Relaxed surfaces of Ag2InGaTe4 (I-4)

Miller indices refer to the conventional cell with roughly a = 6.5 Å, c = 12.6 Å. A slab's termination, or an adsorbate's site, needn't be the most stable one. Unless it was free, the lattice is the bulk crystal's, which may come from another functional.

A (101) slab (6 Ag, 3 Ga, 3 In and 12 Te atoms), relaxed in r2SCAN+rVV10 with the first 12 atoms held:
24
Lattice="6.3396 0 0 -3.1698 6.8942 0 0 0 30.5681" pbc="T T F"
Ga 0 1.261 11.422
Te -1.662 6.147 12.109
Ag 3.17 3.979 12.83
Te 4.807 1.871 13.436
Ag 0 6.698 14.237
Te 1.662 4.642 15.016
In 0 2.522 15.645
Te 1.533 0.343 16.388
Ga 3.17 5.24 17.052
Te 4.677 3.233 17.738
Ag 3.17 1.065 18.46
Te 1.637 5.851 19.066
Te -1.052 4.683 7.341
Ag 3.315 6.181 8.162
Ag 3.501 3.322 8.876
Te 4.717 0.78 9.395
In -0.145 5.438 9.846
Te 1.503 3.317 10.729
Ag -0.18 3.945 19.976
Te 1.516 1.771 20.575
In 3.189 6.379 21.359
Ga 3.567 2.119 22.063
Te -1.52 4.339 22.361
Te 4.523 0.156 23.334

A (110) slab (12 Ag, 6 Ga, 6 In and 24 Te atoms), relaxed in r2SCAN+rVV10 with the first 24 atoms held:
48
Lattice="8.9655 0 0 0 12.2446 0 0 0 27.8483" pbc="T T F"
Te 6.742 4.529 11.591
Te 2.259 10.651 11.591
In 0 0 11.683
Ag 4.483 0 11.683
Ag 0 6.122 11.683
In 4.483 6.122 11.683
Te 2.224 4.529 11.774
Te 6.706 10.651 11.774
Te 0.092 1.594 13.942
Te 4.391 1.594 13.906
Ga 2.241 3.061 13.924
Ag 6.724 3.061 13.924
Te 4.574 7.716 13.942
Te 8.874 7.716 13.906
Ag 2.241 9.183 13.924
Ga 6.724 9.183 13.924
Te 2.259 4.529 16.074
Te 6.742 10.651 16.074
Ag 0 0 16.166
In 4.483 0 16.166
In 0 6.122 16.166
Ag 4.483 6.122 16.166
Te 6.706 4.529 16.257
Te 2.224 10.651 16.257
Te 2.728 10.528 6.945
Te 6.48 4.289 7.257
Ag 1.194 0.108 8.002
In 7.674 6.076 8.786
Te 4.723 1.006 9.072
Te 4.461 7.522 9.248
Ga 2.854 9.626 9.244
Ga 6.431 2.838 9.439
Te 0.498 7.894 9.514
Te 8.943 1.825 9.578
Ag 6.857 8.583 9.965
Ag 2.726 2.421 10.094
Ag 6.239 8.544 17.754
Ag 2.109 2.461 17.883
Te 8.467 1.772 18.334
Te 0.022 7.948 18.271
Ga 2.535 8.96 18.409
Te 4.504 1.4 18.601
Ga 6.111 3.504 18.604
Te 4.243 7.128 18.776
In 1.292 12.198 19.062
Ag 7.771 6.23 19.846
Te 2.486 10.412 20.591
Te 6.237 4.406 20.904

A (101) slab (6 Ag, 3 Ga, 3 In and 12 Te atoms), relaxed in r2SCAN+rVV10 with the first 11 atoms held:
24
Lattice="6.3396 0 0 -3.1698 6.8942 0 0 0 30.5101" pbc="T T F"
Ag 3.17 2.718 12.051
Te 4.832 0.662 12.83
In 0 5.437 13.458
Te 1.533 3.257 14.201
Ga 0 1.261 14.865
Te -1.662 6.147 15.552
Ag 3.17 3.979 16.273
Te 4.807 1.871 16.879
Ag 0 6.698 17.68
Te 1.662 4.642 18.46
In 0 2.522 19.088
Te -1.545 3.589 7.137
Te 1.62 6.03 8.191
In 3.558 1.569 8.464
Ga -0.019 4.216 9.122
Te 1.366 2.114 10.015
Ag 2.936 6.758 10.481
Te -1.532 4.82 11.203
Te 1.52 0.287 19.845
Ga 3.077 5.223 20.621
Te 4.539 3.075 21.179
Ag 3.533 0.452 21.632
Ag 0.109 4.49 22.302
Te 2.21 5.903 22.968

A (102) slab (10 Ag, 5 Ga, 5 In and 20 Te atoms), relaxed in r2SCAN+rVV10 with the first 8 atoms held:
40
Lattice="6.3396 0 0 0 17.6264 0 0 0 23.3885" pbc="T T F"
Te 1.637 6.315 11.604
Ag 0 4.099 11.703
Ag 0 8.506 11.703
Te 1.508 10.791 11.712
Ga 0 12.913 11.703
Te 1.533 15.017 11.711
In 0 17.319 11.703
Te 1.662 1.902 11.785
Te 1.738 15.404 6.785
Te 1.507 1.863 6.916
Te 1.871 10.847 6.888
Te 1.83 6.334 7.256
Ag 0.521 8.714 7.815
Ag 0.691 13.118 7.837
Ga 0.46 17.284 7.798
In 0.411 4.121 8.034
Ag 2.946 1.805 9.303
In 3.085 10.836 9.32
Ag 2.872 14.997 9.263
Te 4.765 17.287 9.366
Ga 3.215 6.431 9.477
Te 4.726 8.522 9.483
Te 4.863 13.017 9.526
Te 4.526 4.12 9.604
Te 4.753 13.034 13.821
In 3.209 6.169 13.94
Te 4.699 8.59 13.929
Te 4.755 3.893 13.952
Te 4.665 17.255 13.954
Ga 3.138 1.78 14.053
Ag 3.003 10.875 14.062
Ag 2.716 15.207 14.208
Ga 0.389 8.479 15.455
Ag 0.582 17.145 15.535
Ag 0.561 3.945 15.605
In 0.519 12.97 15.582
Te 1.958 1.765 16.302
Te 1.62 6.387 16.258
Te 1.565 10.525 16.444
Te 1.775 14.998 16.771

A (211) slab (8 Ag, 4 Ga, 4 In and 16 Te atoms), relaxed in r2SCAN+rVV10 with the first 12 atoms held:
32
Lattice="7.588 0 0 -0.3568 11.7401 0 0 0 25.0727" pbc="T T F"
Te 2.263 9.179 10.716
In 7.231 10.028 10.968
Te 1.06 4.898 11.254
Ag 6.085 5.83 11.658
Te 7.539 0.878 11.938
Ag 4.94 1.631 12.349
Te 5.891 8.364 12.724
Ga 3.437 9.173 13.039
Te 4.912 4.125 13.478
In 2.291 4.974 13.73
Te 3.351 11.584 14.016
Ag 1.146 0.775 14.42
Te 0.914 6.602 6.716
Te 0.007 2.412 7.892
Ga 6.67 7.498 8.057
Te 6.367 10.078 8.301
In 5.386 3.586 8.902
Te 4.679 6.198 9.206
Ag 1.776 6.777 9.273
Ag 4.012 10.794 9.394
Te 3.619 1.674 9.866
Ga 1.123 2.483 10.21
Te 2.024 7.637 14.64
Te 0.756 3.352 15.348
Ag 6.802 8.342 15.366
In 5.73 0.245 15.884
Ga 5.915 4.317 15.962
Ag 4.149 7.267 16.128
Te 0.035 10.731 16.504
Ag 2.729 2.625 16.875
Te 6.306 6.44 17.33
Te 5.206 2.363 17.628

A (101) slab (8 Ag, 4 Ga, 4 In and 16 Te atoms), relaxed in r2SCAN+rVV10 with the first 10 atoms held:
32
Lattice="6.3396 0 0 -3.1698 6.8942 0 0 0 36.1978" pbc="T T F"
Te 1.662 4.642 15.016
In 0 2.522 15.645
Te 1.533 0.343 16.388
Ga 3.17 5.24 17.052
Te 4.677 3.233 17.738
Ag 3.17 1.065 18.46
Te 1.637 5.851 19.066
Ag 0 3.783 19.867
Te 1.662 1.727 20.646
In 3.17 6.501 21.274
Te -1.067 4.665 7.264
Ag 3.302 6.163 8.093
Ag 3.486 3.31 8.804
Te 4.696 0.762 9.316
In -0.155 5.413 9.769
Te 1.486 3.291 10.653
Ga -0.026 1.234 11.343
Te -1.67 6.124 12.027
Ag 3.104 3.977 12.764
Te 4.805 1.892 13.391
Ag -0.018 6.704 14.184
Te -1.615 4.311 22.061
Ga 3.152 2.317 22.727
Te 4.66 0.294 23.421
Ag -0.039 5.011 24.228
Te 1.67 2.923 24.802
Ag -0.208 1.045 25.642
Te -1.673 5.771 26.307
In 3.208 3.467 27.099
Ga 0.403 6.1 27.767
Te 4.841 1.416 28.066
Te 1.333 4.125 29.042

A (101) slab (8 Ag, 4 Ga, 4 In and 16 Te atoms), relaxed in r2SCAN+rVV10 with the first 10 atoms held:
32
Lattice="6.3396 0 0 -3.1698 6.8942 0 0 0 36.1399" pbc="T T F"
Ga 0 1.261 14.865
Te -1.662 6.147 15.552
Ag 3.17 3.979 16.273
Te 4.807 1.871 16.879
Ag 0 6.698 17.68
Te 1.662 4.642 18.46
In 0 2.522 19.088
Te 1.533 0.343 19.831
Ga 3.17 5.24 20.495
Te 4.677 3.233 21.181
Te -1.551 3.609 7.072
Te 1.61 6.051 8.116
In 3.552 1.592 8.403
Ga -0.02 4.234 9.056
Te 1.356 2.132 9.952
Ag 2.92 6.779 10.406
Te -1.54 4.847 11.129
Ag 3.177 2.746 11.957
Te 4.841 0.667 12.769
In -0.029 5.443 13.398
Te 1.546 3.267 14.169
Ag 3.128 1.075 21.971
Te 1.651 5.863 22.549
Ag -0.007 3.79 23.327
Te 1.655 1.748 24.208
In 3.154 6.5 24.827
Te -1.634 4.267 25.52
Ga 3.095 2.33 26.345
Te 4.536 0.172 26.922
Ag 0.353 4.437 27.334
Ag 0.122 1.59 28.021
Te 2.216 3.022 28.682

A (102) slab (16 Ag, 8 Ga, 8 In and 32 Te atoms), relaxed in r2SCAN+rVV10 with the first 18 atoms held:
64
Lattice="6.3396 0 0 0 17.6264 0 0 0 29.9944" pbc="T T F"
Te 1.662 1.902 11.785
Te 4.807 12.848 13.806
Ga 3.17 1.819 13.905
Te 4.702 3.923 13.913
In 3.17 6.226 13.905
Ag 3.17 10.632 13.905
Ag 3.17 15.039 13.905
Te 4.677 17.324 13.914
Te 4.832 8.435 13.987
Te 1.637 1.754 16.008
Ag 0 3.946 16.107
Te 1.508 6.23 16.116
Ga 0 8.352 16.107
Te 1.533 10.456 16.115
In 0 12.759 16.107
Ag 0 17.166 16.107
Te 1.662 14.968 16.189
Te 4.807 8.287 18.21
Te 1.699 15.417 6.707
Te 1.848 10.863 6.789
Te 1.524 1.876 6.935
Te 1.833 6.369 7.209
Ag 0.497 8.748 7.768
Ag 0.673 13.121 7.776
Ga 0.442 17.292 7.756
In 0.422 4.159 8.001
In 3.066 10.834 9.216
Ag 2.825 15.01 9.176
Ag 2.979 1.825 9.309
Te 4.753 17.281 9.342
Ga 3.214 6.461 9.436
Te 4.731 8.549 9.473
Te 4.837 13.033 9.46
Te 4.536 4.149 9.569
Te 1.643 6.353 11.551
Te 1.58 10.841 11.631
Ga 6.301 12.902 11.628
Te 1.562 15.005 11.649
Ag 0.003 4.128 11.671
Ag 0.017 8.593 11.695
In 6.316 17.291 11.677
Ag 3.219 6.004 18.299
Ag 3.173 10.5 18.334
Ga 3.132 14.923 18.343
In 3.116 1.683 18.404
Te 4.69 12.803 18.403
Te 4.732 17.001 18.382
Te 4.905 3.827 18.475
Te 1.579 5.863 20.523
In 0.027 8.136 20.547
Te 1.578 15.041 20.475
Te 1.527 10.559 20.557
Te 1.482 1.607 20.667
Ga 6.288 3.771 20.755
Ag 6.217 12.855 20.751
Ag 5.84 17.194 20.897
Ga 3.557 10.449 22.082
Ag 3.759 1.529 22.23
Ag 3.687 5.908 22.213
In 3.697 14.963 22.232
Te 4.78 8.349 22.865
Te 5.122 3.78 23.011
Te 4.719 12.503 23.084
Te 4.927 16.983 23.463
